Relaxed structures: In0.75Al0.25As/In0.3125Al0.6875As on InP(001)

Each layer is strained to the substrate's lattice, and an alloy is one quasirandom cell.

A superlattice of the two layers (Al20As48In28), relaxed in r2SCAN:
96
Lattice="8.3226 0 0 0 8.3226 0 0 0 35.3104" pbc="T T T"
In 0.031 4.186 0.837
Al 4.132 4.184 0.793
In 0.033 8.294 0.77
In 4.134 8.297 0.769
As 6.122 4.168 2.222
As 2.207 4.198 2.3
As 6.234 8.318 2.289
As 2.094 8.289 2.367
In 6.18 2.098 3.821
In 6.181 6.226 3.838
In 2.147 2.098 3.85
In 2.149 6.226 3.946
As 8.315 2.092 5.297
As 8.289 6.234 5.359
As 4.174 2.08 5.511
As 4.209 6.243 5.572
Al 4.185 0.023 6.886
In 8.289 0.026 6.881
Al 4.187 4.139 6.883
In 8.289 4.138 6.883
As 2.186 0.002 8.285
As 2.178 4.159 8.267
As 6.125 0.104 8.388
As 6.136 4.057 8.371
In 2.132 2.09 9.845
Al 6.188 2.092 9.84
In 2.139 6.231 9.84
In 6.188 6.233 9.836
As 8.218 2.067 11.217
As 0 6.258 11.32
As 4.269 2.176 11.37
As 4.166 6.149 11.475
In 8.296 4.132 12.818
In 4.185 0.03 12.874
In 8.293 0.031 12.869
Al 4.185 4.134 12.854
As 2.173 4.119 14.248
As 6.145 4.151 14.318
As 2.085 0.033 14.399
As 6.23 0.006 14.469
In 2.12 6.19 15.844
In 2.119 2.129 15.941
In 6.201 2.128 15.971
In 6.2 6.191 15.952
As 0.038 6.213 17.398
As 0.01 2.106 17.459
As 4.115 6.13 17.53
As 4.147 2.192 17.589
In 0.035 4.183 19.016
Al 4.128 4.183 19.021
In 0.039 8.299 18.955
In 4.125 8.303 18.993
As 6.146 4.262 20.417
As 2.178 4.162 20.545
As 6.254 8.226 20.477
As 2.071 0.001 20.608
Al 2.093 2.093 21.924
In 6.231 2.097 21.894
Al 2.093 6.231 21.917
Al 6.231 6.23 21.868
As 8.301 6.23 23.238
As 4.185 6.245 23.257
As 0.09 2.088 23.356
As 4.071 2.079 23.377
Al 4.168 4.193 24.647
Al 8.316 4.191 24.644
Al 8.316 8.289 24.648
Al 4.168 8.291 24.65
As 2.08 4.272 25.946
As 6.23 0.001 26.032
As 6.244 4.16 26.014
As 2.091 8.214 25.964
In 2.099 2.091 27.399
Al 6.228 2.092 27.4
Al 2.094 6.232 27.393
Al 6.229 6.231 27.388
As 0.008 6.255 28.687
As 8.223 2.064 28.807
As 4.153 6.148 28.758
As 4.266 2.174 28.877
In 0.005 4.198 30.287
Al 4.166 4.198 30.273
In 0.004 8.281 30.339
In 4.163 8.286 30.289
As 6.142 4.285 31.717
As 2.187 4.164 31.759
As 2.108 0.001 31.905
As 6.222 8.211 31.868
Al 2.118 2.124 33.184
In 6.21 2.13 33.207
Al 2.115 6.202 33.18
Al 6.209 6.199 33.23
As 0.014 6.207 34.488
As 0.113 2.108 34.58
As 4.146 6.131 34.596
As 4.049 2.188 34.685
